Relaxed structures: FrAg3S2

In FrAg3S2, a fraction x of the Ag atoms was replaced by Au. Every composition used one cell of 12 atoms with 6 of these sites, and the atoms and the lattice relaxed.

FrAg3S2 (C2/m), relaxed in PBEsol (our DFT code):
{"group": "C2/m", "cell": {"a": 10.115, "b": 5.843, "c": 6.298, "beta": 90.01}, "sites": [["Ag", "2d", 0, 0.5, 0.5], ["Ag", "4f", 0.25, 0.25, 0.5], ["Fr", "2a", 0, 0, 0], ["S", "4i", 0.1667, 0.5, 0.2377]]}

FrAg3S2 (C2/m), relaxed in BEEF-vdW (VASP):
{"group": "C2/m", "cell": {"a": 10.599, "b": 6.122, "c": 6.491, "beta": 90.0}, "sites": [["Ag", "2d", 0, 0.5, 0.5], ["Ag", "4f", 0.25, 0.25, 0.5], ["Fr", "2a", 0, 0, 0], ["S", "4i", 0.1667, 0.5, 0.2455]]}

FrAg3S2 (C2/m), relaxed in r2SCAN (our DFT code):
{"group": "C2/m", "cell": {"a": 10.268, "b": 5.93, "c": 6.401, "beta": 90.01}, "sites": [["Ag", "2d", 0, 0.5, 0.5], ["Ag", "4f", 0.25, 0.25, 0.5], ["Fr", "2a", 0, 0, 0], ["S", "4i", 0.1666, 0.5, 0.2406]]}

Fr2Ag5AuS4 (C2/m), relaxed in BEEF-vdW (VASP):
{"group": "C2/m", "cell": {"a": 16.563, "b": 6.108, "c": 10.757, "beta": 129.54}, "sites": [["Ag", "2b", 0, 0.5, 0], ["Ag", "8j", 0.0047, 0.2498, 0.7583], ["Au", "2c", 0, 0, 0.5], ["Fr", "4i", 0.2453, 0.5, 0.7447], ["S", "4i", 0.1226, 0, 0.4558], ["S", "4i", 0.1325, 0.5, 0.9695]]}

Fr2Ag5AuS4 (C2/m), relaxed in r2SCAN (our DFT code):
{"group": "C2/m", "cell": {"a": 16.114, "b": 5.924, "c": 10.419, "beta": 129.15}, "sites": [["Ag", "2c", 0, 0, 0.5], ["Ag", "8j", 0.0048, 0.2503, 0.2583], ["Au", "2b", 0, 0.5, 0], ["Fr", "4i", 0.2455, 0, 0.245], ["S", "4i", 0.1263, 0.5, 0.9585], ["S", "4i", 0.136, 0, 0.4724]]}

Fr2Ag3Au3S4 (P-1), relaxed in BEEF-vdW (VASP):
{"group": "P-1", "cell": {"a": 6.145, "b": 8.52, "c": 8.905, "alpha": 88.18, "beta": 70.19, "gamma": 71.83}, "sites": [["Ag", "1c", 0, 0.5, 0], ["Ag", "1e", 0.5, 0.5, 0], ["Ag", "1f", 0.5, 0, 0.5], ["Au", "1b", 0, 0, 0.5], ["Au", "2i", 0.4917, 0.2581, 0.7525], ["Fr", "1a", 0, 0, 0], ["Fr", "1g", 0, 0.5, 0.5], ["S", "2i", 0.3318, 0.0328, 0.2852], ["S", "2i", 0.3322, 0.5498, 0.7851]]}

Fr2Ag3Au3S4 (P-1), relaxed in r2SCAN (our DFT code):
{"group": "P-1", "cell": {"a": 5.966, "b": 8.22, "c": 8.661, "alpha": 88.33, "beta": 69.92, "gamma": 71.88}, "sites": [["Ag", "1c", 0, 0.5, 0], ["Ag", "1e", 0.5, 0.5, 0], ["Ag", "1f", 0.5, 0, 0.5], ["Au", "1b", 0, 0, 0.5], ["Au", "2i", 0.4905, 0.2568, 0.7532], ["Fr", "1a", 0, 0, 0], ["Fr", "1g", 0, 0.5, 0.5], ["S", "2i", 0.3319, 0.0413, 0.281], ["S", "2i", 0.3332, 0.5557, 0.7809]]}

Fr2AgAu5S4 (P-1), relaxed in BEEF-vdW (VASP):
{"group": "P-1", "cell": {"a": 6.413, "b": 8.432, "c": 8.68, "alpha": 83.33, "beta": 69.38, "gamma": 71.24}, "sites": [["Ag", "1e", 0.5, 0.5, 0], ["Au", "1b", 0, 0, 0.5], ["Au", "1c", 0, 0.5, 0], ["Au", "1f", 0.5, 0, 0.5], ["Au", "2i", 0.4978, 0.2602, 0.7517], ["Fr", "1a", 0, 0, 0], ["Fr", "1g", 0, 0.5, 0.5], ["S", "2i", 0.3211, 0.5512, 0.7871], ["S", "2i", 0.3366, 0.0309, 0.2897]]}

Fr2AgAu5S4 (P-1), relaxed in r2SCAN (our DFT code):
{"group": "P-1", "cell": {"a": 6.205, "b": 8.089, "c": 8.382, "alpha": 82.67, "beta": 68.99, "gamma": 71.27}, "sites": [["Ag", "1e", 0.5, 0.5, 0], ["Au", "1b", 0, 0, 0.5], ["Au", "1c", 0, 0.5, 0], ["Au", "1f", 0.5, 0, 0.5], ["Au", "2i", 0.4988, 0.2592, 0.7525], ["Fr", "1a", 0, 0, 0], ["Fr", "1g", 0, 0.5, 0.5], ["S", "2i", 0.3232, 0.5598, 0.7791], ["S", "2i", 0.3378, 0.0413, 0.2814]]}

FrAu3S2 (C2/m), relaxed in PBEsol (our DFT code):
{"group": "C2/m", "cell": {"a": 10.671, "b": 6.197, "c": 5.329, "beta": 90.17}, "sites": [["Au", "2d", 0, 0.5, 0.5], ["Au", "4f", 0.25, 0.25, 0.5], ["Fr", "2a", 0, 0, 0], ["S", "4i", 0.1668, 0.5, 0.2222]]}

FrAu3S2 (C2/m), relaxed in BEEF-vdW (VASP):
{"group": "C2/m", "cell": {"a": 11.452, "b": 6.615, "c": 5.508, "beta": 90.01}, "sites": [["Au", "2d", 0, 0.5, 0.5], ["Au", "4f", 0.25, 0.25, 0.5], ["Fr", "2a", 0, 0, 0], ["S", "4i", 0.1667, 0.5, 0.2505]]}

FrAu3S2 (C2/m), relaxed in r2SCAN (our DFT code):
{"group": "C2/m", "cell": {"a": 11.059, "b": 6.393, "c": 5.24, "beta": 90.03}, "sites": [["Au", "2d", 0, 0.5, 0.5], ["Au", "4f", 0.25, 0.25, 0.5], ["Fr", "2a", 0, 0, 0], ["S", "4i", 0.1667, 0.5, 0.2299]]}
